Relaxed surfaces of KPO3 (P213)

Miller indices refer to the conventional cell with roughly a = 10.1 Å. A slab's termination, or an adsorbate's site, needn't be the most stable one. Unless it was free, the lattice is the bulk crystal's, which may come from another functional.

A (100) slab with P2O6 beyond the crystal's formula (K34O108P36), relaxed in r2SCAN:
178
Lattice="10.1175 0 0 0 20.2351 0 0 0 31.7245" pbc="T T F"
O 4.291 6.025 7.779
O 4.813 16.324 7.888
K 7.568 17.164 8.292
K 8.755 1.554 9.009
K 8.635 11.318 9.149
P 4.702 5.841 9.188
O 1.072 0.649 9.282
O 5.661 4.538 9.28
O 1.041 10.691 9.262
P 4.946 16.062 9.337
O 5.863 14.717 9.472
O 8.344 19.267 9.696
O 6.257 2.17 9.849
O 5.381 6.979 9.873
O 6.273 12.294 9.991
O 3.577 15.595 10.024
O 3.433 5.348 10.055
O 5.615 17.14 10.136
K 5.516 9.651 10.229
K 5.473 19.887 10.345
P 1.56 19.971 10.333
O 8.241 9.033 10.361
O 2.972 9.33 10.358
P 1.591 9.858 10.355
O 0.611 18.627 10.379
O 2.946 19.471 10.437
P 5.928 3.481 10.466
O 0.628 8.563 10.595
P 5.954 13.592 10.636
P 9.167 18.578 10.744
O 8.83 17.153 11.02
O 4.472 3.369 11.159
O 4.428 13.549 11.165
P 9.278 8.465 11.263
O 6.902 4.069 11.435
K 9.628 4.503 11.445
P 3.473 4.602 11.492
K 9.577 14.578 11.536
P 3.482 14.827 11.46
O 9.159 1.681 11.605
O 2.086 14.37 11.637
O 9.281 11.833 11.678
O 6.857 14.103 11.712
O 1.208 0.325 11.825
O 2.12 4.066 11.761
O 9.142 7.078 11.773
O 1.407 10.609 11.796
O 9.132 19.416 12.124
K 6.538 6.711 12.287
P 9.854 0.625 12.399
O 4.102 5.516 12.492
O 9.473 9.438 12.55
P 0.003 10.921 12.513
O 4.094 15.684 12.52
K 6.616 16.752 12.574
O 5.603 9.272 12.844
K 2.563 7.73 12.854
K 2.616 17.935 12.853
O 5.644 19.324 12.894
K 7.352 2.378 13.65
K 7.469 12.375 13.788
O 9.966 0.83 13.863
O 0.267 11.329 13.914
O 9.166 4.361 14.077
O 9.124 14.568 14.16
K 1.494 3.297 14.261
P 5.226 9.396 14.271
K 1.668 13.61 14.254
P 5.218 19.519 14.3
O 4.46 0.714 14.383
O 4.484 10.823 14.468
O 7.142 5.785 14.749
O 4.409 8.311 14.885
O 4.389 18.466 14.947
P 8.524 5.33 15.01
O 1.785 5.946 15.013
O 1.741 16.246 15.016
O 4.016 3.043 15.134
O 6.588 9.658 15.111
O 7.109 15.855 15.109
O 9.451 6.635 15.232
P 8.521 15.421 15.222
O 6.547 19.842 15.167
K 4.565 5.582 15.262
K 4.47 15.698 15.346
O 4.065 13.097 15.396
O 9.396 16.765 15.446
P 4.228 1.68 15.666
P 4.305 11.701 15.826
P 0.816 6.662 15.887
P 0.802 16.841 16.007
O 5.712 1.649 16.322
O 1.097 8.053 16.308
K 0.472 0.545 16.435
K 0.621 10.628 16.425
O 5.82 11.629 16.409
O 8.551 4.711 16.516
O 1.01 18.223 16.491
P 6.613 0.337 16.614
O 3.232 1.088 16.603
P 6.701 10.286 16.606
O 8.695 14.714 16.669
O 8.004 0.798 16.808
O 8.106 10.708 16.805
O 3.363 11.034 16.766
O 0.786 13.404 16.784
O 0.549 3.295 16.871
O 0.541 5.816 17.251
O 0.671 15.895 17.318
P 9.857 4.417 17.423
K 3.542 8.335 17.448
P 10.085 14.443 17.466
K 3.416 18.73 17.506
O 6.066 9.357 17.583
O 5.966 19.708 17.64
O 5.204 5.825 17.857
O 4.762 16.418 17.851
K 7.629 17.511 17.913
K 7.854 7.352 18.091
K 2.459 2.828 18.815
O 9.4 4.344 18.833
K 2.489 12.754 18.948
O 9.744 14.238 18.893
K 8.562 1.707 19.245
O 0.978 10.491 19.186
O 5.722 14.53 19.184
P 5.051 16.002 19.246
O 0.957 0.628 19.257
P 5.308 5.66 19.326
K 8.654 11.713 19.314
O 6.027 4.222 19.646
O 3.831 5.372 19.894
O 6.09 12.161 19.923
O 2.945 9.051 19.97
O 3.664 15.666 19.983
O 8.324 19.207 19.987
O 5.995 6.735 20.101
O 5.892 16.921 20.072
O 2.976 19.541 20.106
P 1.594 9.605 20.219
K 5.562 9.572 20.199
O 8.281 9.119 20.26
K 5.602 19.668 20.276
P 1.575 19.981 20.292
P 5.941 13.539 20.455
O 0.641 18.685 20.545
O 0.581 8.392 20.583
O 6.333 1.995 20.813
P 5.983 3.424 21.049
O 4.475 13.606 21.135
P 9.229 18.696 21.061
O 2.079 4.308 21.279
P 9.236 8.548 21.258
O 4.418 3.477 21.397
P 3.462 4.816 21.396
K 9.679 4.762 21.407
O 6.975 14.112 21.357
O 2.135 14.363 21.44
P 3.514 14.895 21.418
K 9.701 14.717 21.479
O 1.636 10.396 21.631
O 9.55 2.021 21.682
O 9.818 12.047 21.718
O 8.927 17.383 21.685
O 1.465 0.466 21.751
O 8.881 7.263 21.912
O 6.796 4.143 22.085
O 9.289 19.808 22.239
P 0.089 0.907 22.441
O 3.93 5.756 22.432
O 9.51 9.636 22.413
P 0.359 10.935 22.463
O 4.086 15.717 22.507
K 6.595 16.384 22.584
K 6.361 6.675 22.708
K 7.6 2.057 23.512
O 0.208 1.111 23.901
O 0.754 11.176 23.868

A (100) slab with P2O6 beyond the crystal's formula (K34O108P36, net moment 1.9 μB), relaxed in r2SCAN:
178
Lattice="10.1175 0 0 0 20.2351 0 0 0 31.7245" pbc="T T F"
O 4.316 6.058 7.775
O 4.81 16.338 7.889
K 7.597 17.133 8.323
K 8.743 1.543 9.017
P 4.715 5.819 9.197
K 8.659 11.317 9.161
O 1.063 0.657 9.281
O 5.64 4.516 9.261
O 1.05 10.65 9.252
P 4.952 16.059 9.334
O 5.861 14.708 9.449
O 8.348 19.261 9.702
O 5.409 6.988 9.814
O 6.241 2.159 9.869
O 3.439 5.366 10.041
O 6.289 12.293 9.987
O 3.585 15.592 10.026
O 5.628 17.127 10.14
K 5.516 9.686 10.247
O 2.978 9.282 10.346
P 1.6 9.819 10.345
K 5.478 19.865 10.339
P 1.562 19.986 10.331
O 8.245 9.035 10.364
O 0.619 18.635 10.387
O 2.949 19.49 10.436
P 5.916 3.47 10.479
O 0.631 8.531 10.602
P 5.969 13.594 10.623
P 9.177 18.581 10.753
O 8.845 17.156 11.036
O 4.452 3.379 11.158
O 4.445 13.547 11.162
P 9.276 8.457 11.266
O 6.88 4.09 11.433
K 9.608 4.509 11.45
P 3.465 4.619 11.495
K 9.591 14.576 11.544
P 3.493 14.819 11.46
O 9.154 1.69 11.605
O 2.098 14.356 11.632
O 9.313 11.829 11.685
O 6.874 14.116 11.691
O 1.209 0.343 11.824
O 2.105 4.099 11.752
O 9.124 7.073 11.782
O 1.428 10.579 11.785
O 9.138 19.426 12.129
K 6.537 6.73 12.299
P 9.856 0.638 12.398
O 4.102 5.544 12.476
P 0.032 10.907 12.511
O 4.098 15.677 12.522
O 9.485 9.431 12.551
K 6.623 16.744 12.579
O 5.605 9.277 12.849
K 2.621 17.933 12.836
K 2.528 7.747 12.892
O 5.639 19.312 12.888
K 7.36 2.378 13.662
K 7.476 12.365 13.757
O 9.968 0.848 13.862
O 0.311 11.308 13.912
O 9.162 4.374 14.079
K 1.673 13.608 14.249
O 9.117 14.557 14.165
K 1.488 3.301 14.261
P 5.228 9.401 14.277
P 5.213 19.515 14.293
O 4.457 0.712 14.37
O 4.491 10.831 14.473
O 7.144 5.805 14.755
O 4.411 8.318 14.893
O 4.384 18.466 14.945
P 8.523 5.342 15.016
O 1.788 5.947 15.033
O 1.735 16.244 15.001
O 4.021 3.045 15.109
O 6.593 9.663 15.115
O 7.104 15.844 15.12
O 9.456 6.642 15.245
P 8.517 15.412 15.227
O 6.544 19.841 15.157
K 4.566 5.585 15.264
K 4.463 15.7 15.346
O 4.059 13.098 15.416
O 9.39 16.758 15.442
P 4.225 1.683 15.649
P 4.309 11.7 15.835
P 0.818 6.662 15.908
P 0.799 16.84 15.995
O 5.708 1.649 16.309
O 1.102 8.05 16.335
K 0.469 0.544 16.431
K 0.629 10.631 16.428
O 5.826 11.631 16.415
O 8.545 4.716 16.519
O 1.008 18.224 16.475
P 6.61 0.338 16.603
O 3.226 1.099 16.586
P 6.709 10.291 16.609
O 8.7 14.71 16.675
O 8 0.802 16.795
O 8.114 10.713 16.807
O 3.373 11.023 16.774
O 0.794 13.405 16.78
O 0.543 3.294 16.863
O 0.534 5.812 17.267
O 0.677 15.897 17.31
P 9.849 4.411 17.425
K 3.556 8.336 17.463
P 10.095 14.445 17.464
K 3.408 18.735 17.498
O 6.077 9.36 17.587
O 5.964 19.71 17.63
O 5.209 5.834 17.852
O 4.716 16.408 17.858
K 7.612 17.502 17.926
K 7.856 7.353 18.091
K 2.448 2.828 18.824
O 9.392 4.326 18.833
K 2.546 12.775 18.9
O 9.762 14.241 18.893
O 0.951 0.624 19.249
K 8.55 1.693 19.241
O 0.978 10.532 19.21
O 5.705 14.528 19.18
P 5.021 15.994 19.25
P 5.309 5.668 19.322
K 8.657 11.736 19.305
O 6.024 4.23 19.642
O 3.831 5.386 19.887
O 6.103 12.162 19.91
O 2.958 9.099 19.991
O 3.644 15.642 19.998
O 8.308 19.213 19.997
O 5.998 6.743 20.096
O 5.862 16.92 20.068
O 2.965 19.531 20.101
P 1.6 9.634 20.226
K 5.582 9.585 20.199
O 8.301 9.148 20.273
K 5.588 19.664 20.266
P 1.565 19.974 20.285
P 5.944 13.536 20.449
O 0.627 18.682 20.538
O 0.599 8.412 20.589
O 6.315 1.995 20.8
P 5.97 3.425 21.042
O 4.478 13.582 21.132
P 9.217 18.693 21.062
O 2.073 4.327 21.267
P 9.247 8.541 21.253
O 6.977 14.118 21.344
O 4.406 3.482 21.384
K 9.671 4.739 21.407
P 3.457 4.829 21.389
P 3.511 14.863 21.433
O 2.135 14.322 21.462
K 9.708 14.752 21.462
O 1.458 0.462 21.744
O 9.539 2.009 21.678
O 1.622 10.424 21.655
O 8.917 17.378 21.682
O 9.772 12.055 21.793
O 8.897 7.249 21.889
O 6.785 4.134 22.082
O 9.289 19.797 22.25
P 0.084 0.9 22.439
O 3.932 5.763 22.425
O 9.529 9.609 22.447
P 0.337 10.914 22.47
O 4.084 15.685 22.521
K 6.581 16.385 22.572
K 6.368 6.663 22.697
K 7.575 2.025 23.483
O 0.209 1.115 23.897
O 0.722 11.206 23.885

A (100) slab with P2O6 beyond the crystal's formula (K16O54P18), relaxed in r2SCAN:
88
Lattice="10.1175 0 0 0 10.1175 0 0 0 31.7245" pbc="T T F"
O 4.084 4.364 7.821
K 8.833 8.695 9.055
P 4.288 4.743 9.237
O 9.532 1.106 9.295
O 5.6 5.683 9.342
O 3.159 5.419 9.941
O 7.978 6.248 9.912
O 4.762 3.45 10.076
K 0.483 5.534 10.194
O 1.034 8.264 10.233
P 0.256 1.601 10.407
O 0.791 2.98 10.471
P 6.67 5.911 10.527
O 1.548 0.623 10.59
O 6.764 4.437 11.183
P 1.631 9.239 11.183
K 5.623 9.593 11.44
P 5.522 3.451 11.505
O 6.087 6.864 11.52
O 8.391 9.242 11.647
O 3.022 9.057 11.669
O 9.631 1.356 11.84
O 6.035 2.085 11.752
K 3.444 6.525 12.385
O 4.623 4.065 12.53
O 0.679 9.385 12.49
P 9.317 10.041 12.503
O 0.802 5.751 12.836
K 2.395 2.52 12.887
K 7.769 7.371 13.674
O 8.934 0.139 13.919
O 5.723 9.183 14.104
P 0.675 5.283 14.236
K 6.671 1.599 14.34
O 9.355 4.548 14.386
O 1.748 4.416 14.802
O 4.4 7.119 14.853
O 4.039 1.76 15.112
P 4.821 8.519 15.084
O 0.427 6.592 15.159
O 7.068 4.107 15.265
K 4.494 4.527 15.286
O 3.483 9.393 15.336
P 8.462 4.308 15.72
P 3.403 0.751 16.005
K 9.553 0.531 16.439
O 8.542 5.783 16.389
O 2.009 0.952 16.459
O 9.098 3.298 16.612
P 9.88 6.658 16.64
O 5.486 8.585 16.565
O 6.807 0.643 16.923
O 9.459 8.057 16.872
O 4.297 0.511 17.339
K 1.612 3.459 17.384
P 5.734 9.893 17.489
O 0.664 5.993 17.621
O 3.875 4.92 17.805
K 2.711 7.805 18.051
K 7.454 2.538 18.838
O 5.861 9.426 18.889
O 9.682 0.994 19.195
P 4.258 5.135 19.221
O 5.738 5.792 19.234
K 8.502 8.651 19.34
O 4.572 3.703 19.885
O 0.977 2.974 19.972
O 3.332 5.934 20.078
O 8.081 6.119 20.055
P 0.463 1.608 20.22
O 1.029 8.312 20.204
K 0.564 5.583 20.284
O 1.705 0.621 20.541
P 6.69 5.938 20.541
O 6.606 4.435 21.134
P 1.612 9.265 21.198
O 5.85 2.079 21.253
P 5.314 3.457 21.317
O 6.093 6.912 21.491
K 5.541 9.642 21.531
O 9.821 1.609 21.648
O 2.919 8.928 21.812
O 8.218 9.757 21.784
O 4.473 3.953 22.429
O 0.541 9.494 22.382
P 9.347 0.316 22.487
K 3.774 6.481 22.669
O 9.143 0.695 23.903

A (100) slab with P2O6 beyond the crystal's formula (K16O54P18, net moment 2 μB), relaxed in r2SCAN:
88
Lattice="10.1175 0 0 0 10.1175 0 0 0 31.7245" pbc="T T F"
O 4.048 4.424 7.81
K 8.841 8.709 9.091
P 4.321 4.782 9.243
O 9.552 1.111 9.282
O 5.626 5.688 9.317
O 3.149 5.474 9.858
O 7.992 6.251 9.934
O 4.748 3.481 10.05
K 0.462 5.553 10.224
O 1.037 8.281 10.25
P 0.274 1.616 10.391
O 0.809 2.997 10.433
P 6.684 5.924 10.542
O 1.566 0.644 10.593
O 6.75 4.441 11.181
P 1.64 9.259 11.193
P 5.501 3.466 11.506
O 6.065 6.867 11.517
K 5.623 9.596 11.46
O 5.994 2.094 11.739
O 3.029 9.077 11.684
O 8.395 9.279 11.657
O 9.647 1.391 11.826
K 3.436 6.556 12.401
O 4.581 4.093 12.499
O 0.686 9.422 12.499
P 9.326 10.083 12.505
O 0.83 5.743 12.833
K 2.38 2.483 12.925
K 7.786 7.411 13.679
O 8.944 0.197 13.918
O 5.714 9.178 14.114
P 0.684 5.278 14.232
K 6.661 1.596 14.337
O 9.359 4.55 14.365
O 1.746 4.408 14.814
O 4.385 7.12 14.874
O 4.037 1.761 15.133
O 0.429 6.591 15.148
P 4.814 8.518 15.099
O 7.069 4.104 15.237
K 4.493 4.525 15.283
O 3.48 9.396 15.357
P 8.462 4.306 15.695
P 3.403 0.753 16.029
K 9.552 0.534 16.441
O 8.538 5.78 16.367
O 2.01 0.955 16.488
O 9.095 3.298 16.591
P 9.873 6.658 16.625
O 5.487 8.585 16.577
O 6.805 0.651 16.911
O 9.444 8.056 16.851
O 4.3 0.508 17.36
K 1.602 3.463 17.387
P 5.743 9.898 17.492
O 0.655 5.998 17.611
O 3.886 4.862 17.806
K 2.727 7.765 18.045
K 7.439 2.576 18.8
O 5.888 9.433 18.891
O 9.64 0.966 19.225
P 4.267 5.093 19.22
O 5.745 5.754 19.225
K 8.495 8.621 19.323
O 4.588 3.668 19.898
O 0.935 2.964 19.986
O 8.088 6.099 20.04
O 3.337 5.897 20.068
P 0.442 1.592 20.219
O 1.007 8.309 20.208
K 0.564 5.58 20.265
O 1.691 0.618 20.543
P 6.699 5.918 20.532
O 6.625 4.415 21.131
P 1.625 9.252 21.183
O 5.867 2.062 21.292
P 5.333 3.443 21.333
O 6.096 6.895 21.474
K 5.52 9.624 21.501
O 9.807 1.577 21.675
O 2.933 8.925 21.79
O 8.208 9.702 21.867
O 4.493 3.947 22.443
O 0.567 9.488 22.407
P 9.38 0.276 22.482
K 3.782 6.468 22.633
O 9.107 0.635 23.914

A (100) slab with K3PO beyond the crystal's formula (K38O106P36), relaxed in r2SCAN:
180
Lattice="10.1175 0 0 0 20.2351 0 0 0 31.7245" pbc="T T F"
O 3.839 15.963 7.83
K 2.419 13.523 8.321
O 5.594 4.605 8.928
K 7.936 6.471 8.938
K 7.875 16.46 8.884
K 8.815 1.334 9.033
P 4.628 6.067 9.039
K 8.758 11.621 9.046
O 5.405 14.508 9.112
P 4.522 15.911 9.129
O 1.157 0.547 9.234
O 1.362 11.263 9.478
O 6.407 2.308 9.668
O 5.401 16.987 9.673
O 5.556 7.015 9.796
O 8.476 9.043 9.891
O 6.284 12.307 9.952
O 8.365 19.122 9.951
P 6.186 3.716 10.105
K 5.539 19.896 10.108
O 3.54 5.458 10.177
O 3.392 15.475 10.224
P 1.672 19.917 10.312
O 0.864 8.914 10.364
K 5.704 9.712 10.379
P 5.973 13.694 10.378
O 3.053 19.398 10.395
P 1.771 10.275 10.513
O 0.706 18.593 10.477
O 7.38 4.419 10.713
O 3.162 9.804 10.669
P 9.503 8.536 10.856
P 9.297 18.541 10.969
O 9.471 7.068 11.134
O 7.028 14.497 11.074
O 4.994 3.679 11.21
O 4.654 13.613 11.331
O 9.028 17.133 11.381
K 10.095 4.365 11.498
K 9.762 14.524 11.542
O 9.324 1.683 11.612
P 3.818 4.743 11.582
O 9.079 11.774 11.68
P 3.567 14.769 11.669
O 1.394 0.365 11.777
O 2.594 3.995 11.974
O 1.288 10.763 11.989
O 2.27 14.117 11.973
K 6.82 6.742 12.296
O 9.412 9.313 12.264
K 6.501 16.955 12.35
O 9.358 19.463 12.292
P 10.079 0.685 12.432
P 9.886 10.851 12.53
O 4.368 5.731 12.563
O 4.143 15.75 12.632
K 2.639 7.803 12.849
O 5.931 19.717 12.757
K 2.498 17.934 12.905
O 6.053 9.262 12.986
K 7.163 2.466 13.106
K 7.082 12.625 13.408
O 0.186 0.964 13.867
O 9.36 4.098 14.03
O 9.949 11.092 13.987
O 9.211 14.296 14.109
P 5.434 19.667 14.155
P 5.444 9.373 14.333
K 1.768 3.253 14.427
O 4.776 10.853 14.418
K 1.618 13.332 14.445
O 4.711 0.853 14.455
O 7.177 5.308 14.501
O 7.116 15.659 14.631
O 4.559 18.534 14.58
O 4.465 8.349 14.79
P 8.58 5.03 14.891
O 1.763 6.007 15.008
O 9.359 6.443 15.04
P 8.506 15.282 14.975
O 1.752 16.04 15.093
O 9.38 16.631 15.138
O 6.724 19.789 15.124
K 4.648 5.566 15.253
O 4.309 13.127 15.292
K 4.564 15.729 15.313
O 6.645 9.536 15.405
O 4.239 2.994 15.647
P 4.405 11.717 15.738
P 0.67 6.672 15.774
P 4.409 1.543 15.898
P 0.706 16.766 15.866
O 0.796 8.107 16.117
O 0.921 18.192 16.197
K 0.507 0.534 16.409
O 8.579 4.526 16.426
K 0.359 10.668 16.503
O 3.262 11.115 16.482
O 8.497 14.748 16.51
O 3.323 0.818 16.614
O 5.825 1.31 16.643
O 5.783 11.557 16.584
P 6.719 20.193 16.691
P 6.565 10.169 16.891
O 0.655 3.36 16.998
O 0.561 13.477 16.974
O 8.093 0.339 17.084
O 0.401 5.898 17.181
K 3.43 18.41 17.196
K 3.297 8.328 17.278
O 7.949 10.494 17.317
O 0.385 16.004 17.271
P 9.846 4.445 17.43
P 9.788 14.561 17.47
O 6.02 19.138 17.483
O 4.984 6.092 17.777
O 5.752 9.301 17.785
O 4.376 15.887 17.962
K 7.949 17.362 18.477
K 8.075 7.6 18.578
K 2.665 12.91 18.594
K 2.662 2.817 18.716
O 9.315 4.443 18.817
O 9.269 14.519 18.861
O 0.988 0.719 19.109
P 5.185 5.794 19.21
O 0.779 11.028 19.179
K 8.664 1.758 19.287
O 5.865 4.318 19.346
P 4.771 15.807 19.387
K 8.391 11.932 19.523
O 5.351 14.295 19.64
O 2.463 9.181 19.68
O 2.794 19.212 19.658
O 3.738 5.506 19.851
O 5.953 6.766 20.049
O 5.723 16.799 19.965
K 5.394 19.619 20.043
P 1.52 19.887 20.002
P 1.269 9.959 20.109
O 0.382 18.753 20.23
O 6.131 1.984 20.265
K 5.056 9.42 20.329
O 3.417 15.715 20.254
O 0.032 8.931 20.385
O 8.113 19.596 20.567
P 5.909 3.401 20.674
O 5.557 12.106 20.834
O 7.781 9.537 21.065
P 5.561 13.58 21.074
O 4.391 3.505 21.182
P 9.193 18.767 21.189
O 2.061 4.355 21.261
P 3.451 4.849 21.328
O 1.696 0.23 21.503
K 9.674 4.696 21.473
K 9.564 14.743 21.498
O 8.876 17.347 21.495
P 9.021 8.822 21.552
O 1.553 10.56 21.561
O 6.87 3.959 21.678
O 6.759 14.127 21.788
P 3.292 15.334 21.836
O 8.859 7.371 21.86
O 4.218 13.98 21.852
O 9.804 1.752 22.031
O 9.626 12.053 22.01
O 1.901 14.922 22.081
O 3.989 5.722 22.39
O 9.752 19.489 22.51
P 0.532 0.648 22.569
K 6.476 6.411 22.613
K 6.531 16.745 22.598
K 7.305 1.29 22.748
P 0.462 11.1 22.729
O 3.938 16.393 22.659
O 9.647 9.612 22.777
K 7.257 11.514 22.876
K 2.777 18.674 23.594
O 1.171 0.656 23.893

A (100) slab with K3PO beyond the crystal's formula (K38O106P36, net moment 2 μB), relaxed in r2SCAN:
180
Lattice="10.1175 0 0 0 20.2351 0 0 0 31.7245" pbc="T T F"
O 3.857 15.954 7.826
K 2.249 13.647 8.364
O 5.598 4.604 8.927
K 7.938 6.469 8.944
K 7.91 16.417 8.888
K 8.818 1.334 9.041
P 4.632 6.065 9.036
K 8.759 11.655 9.06
O 5.417 14.504 9.122
P 4.54 15.906 9.125
O 1.155 0.523 9.224
O 1.357 11.266 9.478
O 6.406 2.306 9.67
O 5.423 16.984 9.66
O 5.559 7.015 9.793
O 8.481 9.054 9.884
O 6.279 12.3 9.965
O 8.364 19.125 9.956
P 6.188 3.715 10.106
K 5.539 19.881 10.102
O 3.542 5.458 10.171
O 3.405 15.491 10.223
P 1.671 19.897 10.305
O 0.867 8.917 10.366
K 5.704 9.711 10.39
P 5.96 13.683 10.395
O 3.05 19.372 10.384
P 1.77 10.281 10.512
O 0.7 18.579 10.482
O 7.383 4.416 10.712
O 3.161 9.812 10.669
P 9.503 8.542 10.852
P 9.29 18.541 10.976
O 9.466 7.074 11.127
O 7.001 14.482 11.115
O 4.996 3.683 11.21
O 4.625 13.6 11.322
O 9.012 17.137 11.397
K 10.095 4.372 11.505
K 9.736 14.527 11.541
O 9.341 1.688 11.613
P 3.818 4.747 11.578
O 9.075 11.779 11.69
P 3.555 14.769 11.662
O 1.402 0.355 11.767
O 2.246 14.134 11.947
O 2.594 3.998 11.969
O 1.286 10.768 11.989
K 6.821 6.738 12.301
O 9.411 9.316 12.262
O 9.362 19.469 12.295
P 10.094 0.685 12.43
K 6.489 16.95 12.353
P 9.885 10.853 12.533
O 4.366 5.738 12.558
O 4.135 15.734 12.638
O 5.923 19.713 12.749
K 2.637 7.81 12.856
K 2.491 17.926 12.912
O 6.055 9.253 12.991
K 7.167 2.455 13.107
K 7.087 12.627 13.428
O 0.21 0.963 13.863
O 9.355 4.094 14.033
O 9.951 11.088 13.99
O 9.208 14.306 14.114
P 5.43 19.664 14.148
P 5.445 9.368 14.338
O 4.704 0.849 14.448
K 1.766 3.255 14.426
O 4.778 10.848 14.419
K 1.617 13.338 14.433
O 7.172 5.304 14.507
O 7.116 15.672 14.641
O 4.56 18.53 14.578
O 4.464 8.346 14.795
P 8.576 5.028 14.895
O 1.758 6.004 14.995
O 9.356 6.442 15.037
P 8.506 15.291 14.982
O 1.753 16.038 15.098
O 6.723 19.793 15.112
O 9.383 16.637 15.151
K 4.642 5.566 15.252
O 4.313 13.125 15.287
K 4.562 15.727 15.318
O 6.645 9.53 15.411
O 4.233 2.992 15.635
P 4.408 11.716 15.737
P 0.67 6.672 15.765
P 4.406 1.543 15.89
P 0.71 16.763 15.878
O 0.8 8.108 16.102
O 0.931 18.187 16.214
K 0.514 0.531 16.409
O 8.581 4.529 16.431
K 0.363 10.669 16.508
O 3.266 11.116 16.484
O 8.495 14.752 16.515
O 3.324 0.818 16.612
O 5.825 1.315 16.631
O 5.788 11.558 16.582
P 6.724 20.201 16.679
P 6.566 10.168 16.895
O 0.658 3.362 17.005
O 0.559 13.472 16.96
O 8.098 0.355 17.063
O 0.405 5.902 17.175
K 3.441 18.414 17.208
K 3.293 8.333 17.282
O 7.95 10.492 17.32
O 0.389 15.995 17.279
P 9.85 4.45 17.433
P 9.789 14.552 17.469
O 6.032 19.144 17.474
O 4.958 6.095 17.776
O 5.75 9.306 17.791
O 4.356 15.869 17.966
K 7.938 17.351 18.469
K 8.077 7.58 18.59
K 2.669 12.941 18.582
K 2.669 2.807 18.718
O 9.321 4.457 18.82
O 9.275 14.499 18.862
O 0.993 0.706 19.106
P 5.169 5.799 19.209
O 0.802 11.053 19.182
K 8.676 1.758 19.279
O 5.863 4.33 19.339
P 4.759 15.803 19.39
K 8.393 11.92 19.533
O 5.35 14.297 19.649
O 2.445 9.171 19.685
O 2.823 19.23 19.671
O 3.729 5.5 19.858
O 5.935 6.777 20.043
O 5.709 16.804 19.953
K 5.422 19.626 20.046
P 1.534 19.883 20.004
P 1.265 9.971 20.11
O 6.149 1.994 20.245
O 0.418 18.731 20.228
K 5.045 9.429 20.332
O 3.409 15.709 20.262
O 0 8.972 20.368
O 8.146 19.581 20.501
P 5.92 3.407 20.663
O 5.57 12.111 20.846
O 7.758 9.53 21.102
P 5.565 13.586 21.085
O 4.401 3.496 21.175
P 9.206 18.752 21.156
O 2.068 4.335 21.275
P 3.455 4.835 21.335
O 1.687 0.233 21.505
K 9.677 4.675 21.481
K 9.562 14.738 21.498
O 8.876 17.335 21.459
P 9.015 8.823 21.556
O 1.552 10.556 21.567
O 6.877 3.969 21.668
O 8.874 7.365 21.84
O 6.758 14.141 21.798
P 3.286 15.327 21.846
O 4.219 13.977 21.86
O 9.789 1.741 22.037
O 9.621 12.042 22.019
O 1.899 14.905 22.089
O 3.997 5.706 22.396
O 9.735 19.477 22.486
P 0.514 0.631 22.567
K 6.481 6.42 22.598
K 6.519 16.788 22.584
K 7.274 1.25 22.747
P 0.461 11.092 22.737
O 3.93 16.389 22.667
O 9.653 9.6 22.783
K 7.252 11.519 22.891
K 2.96 18.808 23.549
O 1.147 0.63 23.894
